Relaxed structures from a DFT study of the gas-phase silylation Zn(C2H5)2 + SiH2Cl2 → Zn(SiHCl2)(C2H5) + C2H6

They can include metastable forms and fragments. Learned potentials proposed many of the starting structures.

A free molecule (2 C, 2 Cl, 6 H, 1 Si and 1 Zn atoms, singlet), relaxed in ωB97X-D3(BJ):
12
pbc="F F F"
Zn 0.111 0.637 -0.199
C -1.378 -0.631 -0.212
H -1.843 -0.602 -1.214
H -2.152 -0.254 0.481
C -1.001 -2.076 0.155
H -1.877 -2.748 0.133
H -0.257 -2.498 -0.542
H -0.569 -2.146 1.167
Cl 3.119 1.744 1.481
Si 1.896 2.182 -0.13
H 2.811 2.306 -1.29
Cl 1.141 4.086 0.17
